Relaxed structures from a DFT study of an adlayer of CH3C on Ru(0001)

They can include metastable forms and reference structures, such as a clean host or a free molecule. Learned potentials proposed many of the starting structures, and made any amorphous part.

A slab (C22H33Ru64), relaxed in rev-vdW-DF2 with the first 32 atoms held:
119
Lattice="10.8425 0 0 -5.4212 9.3898 0 0 0 25" pbc="T T F"
Ru 0 1.565 6
Ru 2.711 1.565 6
Ru 5.421 1.565 6
Ru 8.132 1.565 6
Ru -1.355 3.912 6
Ru 1.355 3.912 6
Ru 4.066 3.912 6
Ru 6.777 3.912 6
Ru -2.711 6.26 6
Ru 0 6.26 6
Ru 2.711 6.26 6
Ru 5.421 6.26 6
Ru -4.066 8.607 6
Ru -1.355 8.607 6
Ru 1.355 8.607 6
Ru 4.066 8.607 6
Ru 1.355 0.783 8.138
Ru 4.066 0.783 8.138
Ru 6.777 0.783 8.138
Ru 9.487 0.783 8.138
Ru 0 3.13 8.138
Ru 2.711 3.13 8.138
Ru 5.421 3.13 8.138
Ru 8.132 3.13 8.138
Ru -1.355 5.477 8.138
Ru 1.355 5.477 8.138
Ru 4.066 5.477 8.138
Ru 6.777 5.477 8.138
Ru -2.711 7.825 8.138
Ru 0 7.825 8.138
Ru 2.711 7.825 8.138
Ru 5.421 7.825 8.138
Ru 0.007 1.58 10.241
Ru 2.695 1.556 10.236
Ru 8.147 1.578 10.247
Ru 1.336 3.908 10.203
Ru 4.064 3.913 10.245
Ru 6.794 3.908 10.247
Ru -0.004 6.241 10.246
Ru 2.704 6.268 10.234
Ru -4.06 8.611 10.21
Ru -1.365 8.611 10.232
Ru 1.355 8.608 10.245
Ru 4.087 8.625 10.233
Ru 5.429 1.547 10.268
Ru -1.356 3.885 10.252
Ru -2.723 6.251 10.275
Ru 5.438 6.256 10.252
Ru 2.678 7.799 12.343
Ru 1.357 0.733 12.447
Ru 9.511 0.781 12.445
Ru 2.744 3.13 12.408
Ru 1.41 5.533 12.416
Ru 4.055 5.513 12.352
Ru -2.655 7.781 12.446
Ru 5.446 7.802 12.432
Ru 6.747 0.719 12.475
Ru 4.128 0.835 12.501
Ru 5.347 3.109 12.46
Ru 6.723 5.433 12.517
Ru -1.386 5.499 12.461
Ru 8.099 3.097 12.598
Ru 0.027 3.152 12.552
Ru 0.002 7.805 12.633
C 1.481 4.02 13.737
C 5.278 6.269 13.73
C -3.992 8.566 13.728
C 8.129 1.324 13.79
C 0.069 1.52 13.771
C 3.978 2.418 13.825
C 6.652 3.878 13.815
C -1.365 3.975 13.815
C 1.547 7.021 13.803
C 5.419 0.054 13.864
C -1.446 6.967 13.859
C 8.275 0.942 15.226
C 0.244 1.53 15.247
C 1.542 4.328 15.186
C 4.956 6.29 15.19
C 1.853 7.191 15.245
C -3.932 8.411 15.201
H 8.855 0.009 15.266
C 5.283 0.146 15.338
C 3.778 2.517 15.294
C 6.464 3.811 15.29
C -1.517 4.028 15.284
C -1.462 6.89 15.339
H 2.488 4.821 15.419
H 0.776 5.063 15.428
H 4.246 5.489 15.447
H -3.649 7.391 15.439
H 1.31 1.488 15.489
H 5.42 3.949 15.549
H -2.213 4.811 15.536
H 2.702 6.583 15.546
H 4.491 7.249 15.45
H 2.125 8.224 15.453
H 4.227 0.193 15.626
H 2.929 1.898 15.615
H 3.553 3.545 15.572
H 7.331 0.769 15.737
H 5.742 1.06 15.718
H -0.155 2.428 15.71
H 6.783 2.839 15.691
H 8.877 3.127 15.692
H -0.604 6.33 15.723
H -2.353 6.374 15.71
H -4.883 8.581 15.707
H -3.185 9.084 15.652
H -0.225 0.686 15.75
H 5.821 6.157 15.848
H -1.478 7.86 15.828
H 8.821 1.644 15.856
H 4.622 2.236 15.915
H 1.441 3.479 15.868
H -0.611 4.231 15.854
H 7.003 4.583 15.851
H 1.031 6.928 15.926
H 0.316 8.704 15.877

A slab (C24H36Ru64), relaxed in rev-vdW-DF2 with the first 32 atoms held:
124
Lattice="10.8425 0 0 -5.4212 9.3898 0 0 0 25" pbc="T T F"
Ru 0 1.565 6
Ru 2.711 1.565 6
Ru 5.421 1.565 6
Ru 8.132 1.565 6
Ru -1.355 3.912 6
Ru 1.355 3.912 6
Ru 4.066 3.912 6
Ru 6.777 3.912 6
Ru -2.711 6.26 6
Ru 0 6.26 6
Ru 2.711 6.26 6
Ru 5.421 6.26 6
Ru -4.066 8.607 6
Ru -1.355 8.607 6
Ru 1.355 8.607 6
Ru 4.066 8.607 6
Ru 1.355 0.783 8.138
Ru 4.066 0.783 8.138
Ru 6.777 0.783 8.138
Ru 9.487 0.783 8.138
Ru 0 3.13 8.138
Ru 2.711 3.13 8.138
Ru 5.421 3.13 8.138
Ru 8.132 3.13 8.138
Ru -1.355 5.477 8.138
Ru 1.355 5.477 8.138
Ru 4.066 5.477 8.138
Ru 6.777 5.477 8.138
Ru -2.711 7.825 8.138
Ru 0 7.825 8.138
Ru 2.711 7.825 8.138
Ru 5.421 7.825 8.138
Ru 0.011 1.595 10.21
Ru 5.424 1.564 10.239
Ru -2.687 6.237 10.209
Ru 2.682 6.251 10.211
Ru 5.424 6.253 10.244
Ru -4.056 8.603 10.243
Ru 4.066 8.61 10.243
Ru 2.721 1.577 10.255
Ru 8.129 1.576 10.254
Ru -1.337 3.92 10.252
Ru 1.342 3.924 10.254
Ru 4.057 3.9 10.255
Ru 6.78 3.901 10.254
Ru -0.002 6.241 10.252
Ru -1.343 8.604 10.253
Ru 1.345 8.609 10.254
Ru 5.42 7.826 12.285
Ru 1.405 0.708 12.41
Ru 9.494 0.738 12.412
Ru 4.102 5.502 12.41
Ru 6.684 5.471 12.413
Ru -2.75 7.846 12.412
Ru 2.752 7.906 12.411
Ru 0.018 3.102 12.54
Ru 2.762 3.098 12.462
Ru 8.074 3.1 12.454
Ru -1.389 5.479 12.537
Ru 1.372 5.505 12.539
Ru 0.003 7.891 12.454
Ru 4.045 0.749 12.667
Ru 6.822 0.776 12.669
Ru 5.404 3.166 12.668
C 0.045 1.408 13.725
C -2.864 6.301 13.723
C 2.828 6.373 13.723
C -1.426 3.846 13.774
C 1.45 3.885 13.782
C -0.02 6.356 13.774
C 3.945 2.38 13.916
C 6.864 2.435 13.914
C 5.35 4.878 13.851
C -2.836 9.241 13.851
C 0.032 9.273 13.914
C 2.904 9.362 13.852
C 0.32 1.211 15.167
C -1.401 3.656 15.243
C -3.18 6.163 15.164
C -0.203 6.428 15.242
C 2.859 6.716 15.164
C 8.626 0.072 15.303
H 1.357 1.468 15.342
C 1.598 4.006 15.252
C 5.11 5.087 15.302
H 7.365 5.136 15.339
H 2.118 7.486 15.334
C -2.896 8.928 15.301
H 0.218 0.161 15.43
C 3.815 2.272 15.391
C 6.835 2.603 15.389
H 6.802 6.776 15.42
H 3.82 7.155 15.425
C 0.19 9.211 15.389
H 8.914 1.091 15.54
H 9.072 2.664 15.472
H 2.642 4.18 15.485
H 4.084 4.827 15.538
H -0.878 7.244 15.471
H -2.158 8.169 15.535
H -0.66 5.533 15.648
H 5.212 6.141 15.563
H -3.86 8.489 15.562
H 4.067 8.847 15.563
H 2.779 2.104 15.668
H 7.205 3.584 15.667
H -0.399 3.708 15.652
H 1.052 4.849 15.657
H 0.855 8.399 15.666
H 6.064 0.721 15.789
H 4.368 1.43 15.789
H 5.829 2.542 15.786
H 1.3 3.133 15.832
H -2.01 4.349 15.823
H 0.7 6.608 15.825
H -0.276 1.773 15.888
H 2.67 5.922 15.887
H -2.4 6.398 15.889
H 2.686 0.36 16
H 7.441 1.894 15.955
H 4.128 3.151 15.957
H 5.744 4.536 15.999
H -0.727 9.041 15.955
H 2.411 9.188 15.999

A slab (C24H36Ru64), relaxed in rev-vdW-DF2 with the first 32 atoms held:
124
Lattice="10.8425 0 0 -5.4212 9.3898 0 0 0 25" pbc="T T F"
Ru 0 1.565 6
Ru 2.711 1.565 6
Ru 5.421 1.565 6
Ru 8.132 1.565 6
Ru -1.355 3.912 6
Ru 1.355 3.912 6
Ru 4.066 3.912 6
Ru 6.777 3.912 6
Ru -2.711 6.26 6
Ru 0 6.26 6
Ru 2.711 6.26 6
Ru 5.421 6.26 6
Ru -4.066 8.607 6
Ru -1.355 8.607 6
Ru 1.355 8.607 6
Ru 4.066 8.607 6
Ru 1.355 0.783 8.138
Ru 4.066 0.783 8.138
Ru 6.777 0.783 8.138
Ru 9.487 0.783 8.138
Ru 0 3.13 8.138
Ru 2.711 3.13 8.138
Ru 5.421 3.13 8.138
Ru 8.132 3.13 8.138
Ru -1.355 5.477 8.138
Ru 1.355 5.477 8.138
Ru 4.066 5.477 8.138
Ru 6.777 5.477 8.138
Ru -2.711 7.825 8.138
Ru 0 7.825 8.138
Ru 2.711 7.825 8.138
Ru 5.421 7.825 8.138
Ru 2.692 1.552 10.247
Ru 5.43 1.569 10.233
Ru 1.348 3.906 10.2
Ru 4.073 3.915 10.237
Ru -0.019 6.247 10.247
Ru 2.72 6.264 10.233
Ru -1.363 8.6 10.2
Ru 1.362 8.61 10.237
Ru 0.002 1.577 10.273
Ru 8.143 1.564 10.266
Ru -1.346 3.904 10.266
Ru 6.794 3.931 10.262
Ru -2.709 6.272 10.273
Ru 5.432 6.259 10.266
Ru -4.057 8.599 10.266
Ru 4.083 8.626 10.262
Ru 6.757 0.776 12.318
Ru 4.047 5.471 12.318
Ru 4.089 0.838 12.41
Ru 2.765 3.124 12.41
Ru 1.379 5.533 12.41
Ru 0.054 7.819 12.41
Ru 1.342 0.75 12.48
Ru 5.367 3.103 12.472
Ru -1.368 5.445 12.48
Ru 2.657 7.797 12.472
Ru 9.481 0.777 12.62
Ru 0.054 3.145 12.567
Ru 8.092 3.12 12.571
Ru 6.77 5.472 12.62
Ru -2.656 7.84 12.567
Ru 5.381 7.815 12.571
C 7.965 1.48 13.728
C 1.554 4.03 13.745
C 5.255 6.175 13.728
C -1.156 8.725 13.745
C 0.113 1.566 13.848
C 4.014 2.329 13.815
C -1.33 3.917 13.819
C -2.597 6.261 13.848
C 1.303 7.023 13.815
C -4.04 8.612 13.819
C 6.646 3.848 13.863
C 3.935 8.543 13.863
H 7.152 0.071 15.041
C 7.319 1.145 15.019
H 4.441 4.766 15.042
C 4.609 5.84 15.02
H 6.349 1.637 15.058
H 3.639 6.332 15.059
C 1.734 4.231 15.201
C -0.977 8.926 15.202
C 0.37 1.67 15.313
C 3.893 2.311 15.297
C -1.456 3.765 15.285
C -2.341 6.365 15.313
C 1.183 7.006 15.297
C -4.167 8.46 15.285
H 5.31 0.172 15.369
C 6.512 3.845 15.356
H 2.599 4.867 15.369
C 3.802 8.54 15.356
H 9.233 2.717 15.542
H 6.523 7.412 15.542
H 1.371 1.312 15.558
H 2.992 1.765 15.597
H 0.329 2.693 15.633
H -1.34 6.007 15.558
H 0.281 6.46 15.597
H -2.382 7.388 15.633
H 3.596 0.046 15.654
H 3.796 3.31 15.729
H 5.543 3.503 15.691
H -2.304 4.298 15.667
H 0.886 4.741 15.653
H 1.085 8.005 15.729
H 2.832 8.199 15.691
H -5.015 8.993 15.667
H 9.327 0.15 15.774
H 4.729 1.831 15.815
H 1.904 3.329 15.778
H 6.617 4.844 15.774
H 2.018 6.526 15.815
H -0.806 8.024 15.778
H 7.869 1.407 15.942
H 7.223 3.211 15.874
H -0.609 4.141 15.869
H 5.159 6.103 15.943
H 4.512 7.906 15.874
H -3.32 8.836 15.869
H -0.334 1.157 15.978
H -3.044 5.852 15.978

A slab (C24H36Ru64), relaxed in rev-vdW-DF2 with the first 32 atoms held:
124
Lattice="10.8425 0 0 -5.4212 9.3898 0 0 0 25" pbc="T T F"
Ru 0 1.565 6
Ru 2.711 1.565 6
Ru 5.421 1.565 6
Ru 8.132 1.565 6
Ru -1.355 3.912 6
Ru 1.355 3.912 6
Ru 4.066 3.912 6
Ru 6.777 3.912 6
Ru -2.711 6.26 6
Ru 0 6.26 6
Ru 2.711 6.26 6
Ru 5.421 6.26 6
Ru -4.066 8.607 6
Ru -1.355 8.607 6
Ru 1.355 8.607 6
Ru 4.066 8.607 6
Ru 1.355 0.783 8.138
Ru 4.066 0.783 8.138
Ru 6.777 0.783 8.138
Ru 9.487 0.783 8.138
Ru 0 3.13 8.138
Ru 2.711 3.13 8.138
Ru 5.421 3.13 8.138
Ru 8.132 3.13 8.138
Ru -1.355 5.477 8.138
Ru 1.355 5.477 8.138
Ru 4.066 5.477 8.138
Ru 6.777 5.477 8.138
Ru -2.711 7.825 8.138
Ru 0 7.825 8.138
Ru 2.711 7.825 8.138
Ru 5.421 7.825 8.138
Ru 2.69 1.554 10.23
Ru -1.348 3.884 10.24
Ru 1.34 3.906 10.208
Ru 6.8 3.909 10.238
Ru -0.002 6.245 10.237
Ru -2.715 6.258 10.243
Ru 5.438 6.263 10.246
Ru -4.072 8.624 10.217
Ru -1.362 8.611 10.223
Ru 0.001 1.577 10.265
Ru 5.426 1.555 10.269
Ru 8.14 1.569 10.271
Ru 4.08 3.903 10.251
Ru 2.701 6.284 10.252
Ru 1.359 8.607 10.253
Ru 4.074 8.633 10.258
Ru 4.02 5.464 12.308
Ru 1.371 0.739 12.449
Ru 2.76 3.11 12.396
Ru 6.765 5.427 12.445
Ru -1.379 5.487 12.433
Ru 1.394 5.539 12.427
Ru -2.663 7.788 12.413
Ru 6.696 0.729 12.473
Ru 4.109 0.841 12.487
Ru 5.375 3.108 12.483
Ru 2.673 7.797 12.48
Ru 5.43 7.825 12.507
Ru 9.489 0.778 12.602
Ru 8.106 3.122 12.579
Ru 0.048 3.15 12.553
Ru -0.024 7.788 12.625
C 5.364 6.185 13.614
C 1.548 4.019 13.732
C -3.938 8.582 13.745
C 8.013 1.476 13.801
C 0.133 1.561 13.818
C 4.021 2.427 13.828
C 6.681 3.927 13.82
C -1.338 3.984 13.803
C -1.515 6.928 13.827
C 4.018 8.529 13.827
C 5.359 0.026 13.868
C 1.445 6.984 13.868
H 4.443 4.738 14.794
C 4.631 5.81 14.845
H 3.68 6.335 14.844
C 7.715 1.272 15.236
C 1.787 4.231 15.179
C -3.849 8.443 15.216
C 0.467 1.656 15.267
C 4.023 2.454 15.313
C -1.346 3.903 15.279
C 6.648 4.08 15.314
H 2.696 4.813 15.297
C -1.694 6.676 15.274
C 4.077 8.475 15.317
C -0.362 9.307 15.326
H 7.522 0.218 15.406
H 1.52 1.405 15.419
H -2.631 6.129 15.395
C 1.469 7.025 15.354
H 4.008 0.149 15.498
H 6.802 1.802 15.497
H -3.922 7.39 15.505
H 0.328 2.657 15.634
H -1.509 2.879 15.596
H 6.891 5.107 15.614
H -2.899 8.843 15.582
H 9.612 0.071 15.749
H 4.973 2.121 15.722
H 3.857 3.45 15.725
H -0.414 4.229 15.735
H -2.109 4.499 15.75
H 1.006 4.82 15.652
H -0.907 6.042 15.671
H 4.897 7.871 15.682
H 1.521 8.051 15.717
H -0.22 8.299 15.674
H 3.241 1.817 15.752
H 1.916 3.333 15.773
H 7.347 3.431 15.825
H 5.684 3.865 15.767
H 5.128 6.014 15.808
H 2.306 6.494 15.812
H 0.578 6.595 15.812
H 3.196 8.073 15.795
H -4.608 8.968 15.772
H -1.764 7.54 15.929
H 5.638 0.542 16.008
H -0.115 1.042 15.958
H 8.486 1.568 15.964

A slab (C24H36Ru64), relaxed in rev-vdW-DF2 with the first 32 atoms held:
124
Lattice="10.8425 0 0 -5.4212 9.3898 0 0 0 25" pbc="T T F"
Ru 0 1.565 6
Ru 2.711 1.565 6
Ru 5.421 1.565 6
Ru 8.132 1.565 6
Ru -1.355 3.912 6
Ru 1.355 3.912 6
Ru 4.066 3.912 6
Ru 6.777 3.912 6
Ru -2.711 6.26 6
Ru 0 6.26 6
Ru 2.711 6.26 6
Ru 5.421 6.26 6
Ru -4.066 8.607 6
Ru -1.355 8.607 6
Ru 1.355 8.607 6
Ru 4.066 8.607 6
Ru 1.355 0.783 8.138
Ru 4.066 0.783 8.138
Ru 6.777 0.783 8.138
Ru 9.487 0.783 8.138
Ru 0 3.13 8.138
Ru 2.711 3.13 8.138
Ru 5.421 3.13 8.138
Ru 8.132 3.13 8.138
Ru -1.355 5.477 8.138
Ru 1.355 5.477 8.138
Ru 4.066 5.477 8.138
Ru 6.777 5.477 8.138
Ru -2.711 7.825 8.138
Ru 0 7.825 8.138
Ru 2.711 7.825 8.138
Ru 5.421 7.825 8.138
Ru 0.008 1.578 10.216
Ru 5.427 1.562 10.245
Ru 8.13 1.575 10.228
Ru -1.342 3.928 10.236
Ru -2.691 6.236 10.21
Ru -0.009 6.239 10.236
Ru 2.695 6.261 10.217
Ru 1.346 8.605 10.233
Ru 2.727 1.582 10.255
Ru 1.355 3.921 10.258
Ru 4.054 3.897 10.258
Ru 6.792 3.911 10.253
Ru 5.42 6.266 10.252
Ru -4.07 8.592 10.253
Ru -1.346 8.589 10.251
Ru 4.077 8.605 10.251
Ru 1.441 0.708 12.411
Ru 9.53 0.798 12.379
Ru 8.112 3.079 12.438
Ru 4.108 5.483 12.435
Ru 6.691 5.49 12.421
Ru -2.761 7.825 12.416
Ru 2.735 7.85 12.399
Ru 0.028 7.862 12.439
Ru 5.381 7.857 12.433
Ru 6.719 0.828 12.493
Ru 0.035 3.116 12.528
Ru 2.787 3.086 12.481
Ru -1.386 5.473 12.54
Ru 1.377 5.498 12.545
Ru 4.071 0.735 12.664
Ru 5.425 3.152 12.664
C 0.11 1.473 13.703
C -2.845 6.282 13.737
C 2.799 6.325 13.749
C 4.022 8.711 13.72
C -1.411 3.833 13.778
C 1.47 3.876 13.786
C -0.018 6.339 13.784
C -2.799 9.235 13.845
C 6.91 2.347 13.862
C 3.978 2.358 13.928
C 5.373 4.85 13.855
C 0.139 9.258 13.869
H 9.098 0.89 15.107
C 0.406 1.205 15.134
C 3.575 9.199 15.079
C -1.354 3.616 15.244
C -3.15 6.143 15.179
C 2.906 6.605 15.201
H 2.51 9.026 15.166
H 0.335 0.138 15.316
H 1.439 1.475 15.304
C 6.942 2.472 15.34
C 1.635 3.961 15.256
C 5.173 4.996 15.318
C -0.177 6.391 15.255
C -2.832 8.913 15.294
C 0.325 9.161 15.342
C 3.896 2.22 15.407
H 7.419 5.11 15.365
H 6.82 6.744 15.426
H 3.891 7.005 15.418
H 9.177 2.601 15.465
H 2.688 4.086 15.479
H -0.83 7.215 15.519
H 2.2 7.374 15.496
H -2.065 8.174 15.505
H 7.288 3.463 15.614
H -0.349 3.707 15.636
H 4.154 4.728 15.571
H 5.29 6.033 15.635
H 0.957 8.312 15.586
H -3.779 8.443 15.563
H 2.869 2.087 15.735
H 1.12 4.81 15.69
H -0.644 5.498 15.651
H 6.236 0.63 15.78
H 4.434 1.345 15.754
H 7.62 1.766 15.835
H 5.965 2.365 15.799
H 1.315 3.086 15.817
H -1.983 4.271 15.85
H 0.74 6.542 15.824
H -0.2 1.701 15.898
H 2.743 5.777 15.885
H -2.373 6.402 15.899
H -0.593 9.004 15.913
H 2.735 0.34 16.001
H 4.271 3.068 15.979
H 5.825 4.401 15.959
H 4.069 8.79 15.976

A slab (C26H39Ru64), relaxed in rev-vdW-DF2 with the first 32 atoms held:
129
Lattice="10.8425 0 0 -5.4212 9.3898 0 0 0 25" pbc="T T F"
Ru 0 1.565 6
Ru 2.711 1.565 6
Ru 5.421 1.565 6
Ru 8.132 1.565 6
Ru -1.355 3.912 6
Ru 1.355 3.912 6
Ru 4.066 3.912 6
Ru 6.777 3.912 6
Ru -2.711 6.26 6
Ru 0 6.26 6
Ru 2.711 6.26 6
Ru 5.421 6.26 6
Ru -4.066 8.607 6
Ru -1.355 8.607 6
Ru 1.355 8.607 6
Ru 4.066 8.607 6
Ru 1.355 0.783 8.138
Ru 4.066 0.783 8.138
Ru 6.777 0.783 8.138
Ru 9.487 0.783 8.138
Ru 0 3.13 8.138
Ru 2.711 3.13 8.138
Ru 5.421 3.13 8.138
Ru 8.132 3.13 8.138
Ru -1.355 5.477 8.138
Ru 1.355 5.477 8.138
Ru 4.066 5.477 8.138
Ru 6.777 5.477 8.138
Ru -2.711 7.825 8.138
Ru 0 7.825 8.138
Ru 2.711 7.825 8.138
Ru 5.421 7.825 8.138
Ru 0.013 1.573 10.208
Ru 5.425 1.563 10.224
Ru -1.345 3.92 10.234
Ru 1.347 3.921 10.238
Ru -2.706 6.246 10.206
Ru -0.007 6.247 10.234
Ru 2.7 6.263 10.208
Ru 2.715 1.579 10.254
Ru 8.133 1.579 10.251
Ru 4.051 3.904 10.252
Ru 6.787 3.903 10.253
Ru 5.419 6.295 10.254
Ru -4.094 8.586 10.254
Ru -1.341 8.598 10.251
Ru 1.345 8.605 10.252
Ru 4.1 8.591 10.252
Ru 1.398 0.699 12.416
Ru 9.509 0.735 12.419
Ru 4.098 5.517 12.417
Ru 6.682 5.484 12.418
Ru -2.761 7.832 12.419
Ru 0.002 7.884 12.449
Ru 2.763 7.902 12.417
Ru 0.017 3.115 12.499
Ru 2.76 3.1 12.454
Ru 8.081 3.101 12.451
Ru -1.377 5.471 12.499
Ru 1.36 5.5 12.498
Ru 4.058 0.76 12.627
Ru 6.806 0.783 12.628
Ru 5.404 3.147 12.628
Ru 5.418 7.827 13.088
C 0.055 1.49 13.699
C -2.799 6.251 13.698
C 2.752 6.34 13.698
C 8.274 0.013 13.827
C -1.422 3.847 13.755
C 1.445 3.888 13.756
C 5.342 4.809 13.825
C -0.021 6.351 13.754
C -2.769 9.262 13.826
C 3.947 2.38 13.893
C 6.867 2.434 13.89
C 0.032 9.268 13.89
C 5.422 7.825 14.846
C 0.357 1.307 15.129
C -3.114 6.081 15.126
C 2.757 6.698 15.127
C -1.389 3.656 15.224
C 1.594 4.013 15.225
C -0.207 6.418 15.222
C 8.551 0.152 15.271
H 0.234 0.256 15.307
H 1.407 1.512 15.292
C 5.08 4.982 15.268
H 7.383 5.069 15.288
H 6.878 6.711 15.299
H 3.725 7.124 15.305
H 2.049 7.501 15.285
C -2.789 8.952 15.269
C 3.82 2.272 15.368
C 6.834 2.599 15.365
H -0.881 7.234 15.448
C 0.189 9.215 15.365
H 8.911 1.151 15.484
H 9.084 2.665 15.451
H 2.637 4.188 15.454
H 4.034 4.793 15.479
H 5.224 6.021 15.508
H -2.105 8.139 15.483
H -3.762 8.562 15.51
H 3.955 8.896 15.516
H 2.787 2.104 15.65
H 7.203 3.579 15.646
H -0.387 3.71 15.63
H 1.047 4.855 15.63
H -0.663 5.524 15.626
H 0.852 8.405 15.648
H 6.055 0.729 15.761
H 4.379 1.433 15.766
H 5.828 2.533 15.76
H 1.304 3.145 15.812
H -1.998 4.34 15.81
H 0.688 6.602 15.812
H -0.222 1.84 15.884
H 7.438 1.897 15.935
H 4.127 3.147 15.936
H 2.588 5.932 15.885
H -2.366 6.318 15.885
H -0.723 9.042 15.933
H 2.825 0.363 15.983
H 5.677 4.417 15.983
H 2.339 9.309 15.983
C 5.423 7.823 16.417
H 6.257 7.24 16.832
H 4.501 7.391 16.832
H 5.51 8.837 16.834

A slab (C26H39Ru64), relaxed in rev-vdW-DF2 with the first 32 atoms held:
129
Lattice="10.8425 0 0 -5.4212 9.3898 0 0 0 25" pbc="T T F"
Ru 0 1.565 6
Ru 2.711 1.565 6
Ru 5.421 1.565 6
Ru 8.132 1.565 6
Ru -1.355 3.912 6
Ru 1.355 3.912 6
Ru 4.066 3.912 6
Ru 6.777 3.912 6
Ru -2.711 6.26 6
Ru 0 6.26 6
Ru 2.711 6.26 6
Ru 5.421 6.26 6
Ru -4.066 8.607 6
Ru -1.355 8.607 6
Ru 1.355 8.607 6
Ru 4.066 8.607 6
Ru 1.355 0.783 8.138
Ru 4.066 0.783 8.138
Ru 6.777 0.783 8.138
Ru 9.487 0.783 8.138
Ru 0 3.13 8.138
Ru 2.711 3.13 8.138
Ru 5.421 3.13 8.138
Ru 8.132 3.13 8.138
Ru -1.355 5.477 8.138
Ru 1.355 5.477 8.138
Ru 4.066 5.477 8.138
Ru 6.777 5.477 8.138
Ru -2.711 7.825 8.138
Ru 0 7.825 8.138
Ru 2.711 7.825 8.138
Ru 5.421 7.825 8.138
Ru 0.012 1.574 10.207
Ru 5.426 1.563 10.224
Ru -1.345 3.92 10.236
Ru 1.347 3.921 10.24
Ru -2.705 6.246 10.206
Ru -0.007 6.247 10.236
Ru 2.7 6.262 10.207
Ru 4.099 8.59 10.25
Ru 2.716 1.58 10.254
Ru 8.132 1.579 10.251
Ru 4.051 3.902 10.252
Ru 6.788 3.901 10.253
Ru 5.421 6.295 10.252
Ru -4.094 8.588 10.252
Ru -1.34 8.598 10.251
Ru 1.344 8.604 10.252
Ru 1.397 0.7 12.41
Ru 9.506 0.734 12.413
Ru 4.1 5.514 12.412
Ru 6.685 5.484 12.412
Ru -2.76 7.835 12.413
Ru 2.763 7.899 12.411
Ru 0.017 3.115 12.503
Ru 2.76 3.1 12.46
Ru 8.083 3.101 12.456
Ru -1.375 5.471 12.502
Ru 1.36 5.499 12.502
Ru 0.002 7.882 12.455
Ru 4.06 0.76 12.629
Ru 6.805 0.783 12.63
Ru 5.404 3.145 12.63
Ru 5.419 7.826 13.069
C 0.046 1.481 13.695
C -2.8 6.263 13.694
C 2.765 6.335 13.694
C 8.273 0.003 13.822
C -1.42 3.845 13.762
C 1.446 3.889 13.763
C 5.352 4.811 13.82
C -0.023 6.35 13.761
C -2.775 9.268 13.821
C 3.946 2.377 13.899
C 6.866 2.436 13.895
C 0.036 9.268 13.895
C 5.423 7.824 14.826
C 0.374 1.299 15.117
C -3.127 6.071 15.116
C 2.756 6.714 15.116
C -1.373 3.64 15.23
C 1.6 4.033 15.232
C -0.227 6.412 15.229
H 0.385 0.237 15.274
C 8.568 0.156 15.259
H 1.397 1.616 15.268
C 5.069 4.992 15.256
H 7.48 5.027 15.266
H 6.79 6.592 15.267
H 3.667 7.259 15.271
H 1.967 7.437 15.264
C -2.791 8.936 15.257
C 3.816 2.248 15.374
C 6.819 2.614 15.37
H -0.897 7.232 15.449
C 0.212 9.22 15.37
H 8.805 1.191 15.471
H 9.094 2.649 15.451
H 2.646 4.201 15.453
H 4.054 4.68 15.468
H 5.064 6.049 15.456
H -2.015 8.212 15.469
H -3.705 8.404 15.459
H 4.064 9.022 15.463
H 7.198 3.591 15.648
H -0.366 3.677 15.623
H 1.066 4.888 15.624
H -0.699 5.521 15.62
H 0.869 8.403 15.648
H 2.78 2.091 15.652
H 6.099 0.729 15.753
H 4.359 1.395 15.757
H 5.807 2.569 15.752
H 1.306 3.181 15.841
H -1.965 4.32 15.84
H 0.657 6.584 15.841
H -0.251 1.748 15.892
H 2.684 5.95 15.893
H -2.428 6.389 15.892
H 2.701 0.347 15.994
H 7.404 1.911 15.961
H 4.134 3.107 15.963
H 5.728 4.532 15.994
H -0.69 9.065 15.96
H 2.416 9.206 15.995
C 5.423 7.823 16.394
H 6.218 7.187 16.808
H 4.475 7.451 16.808
H 5.575 8.829 16.809
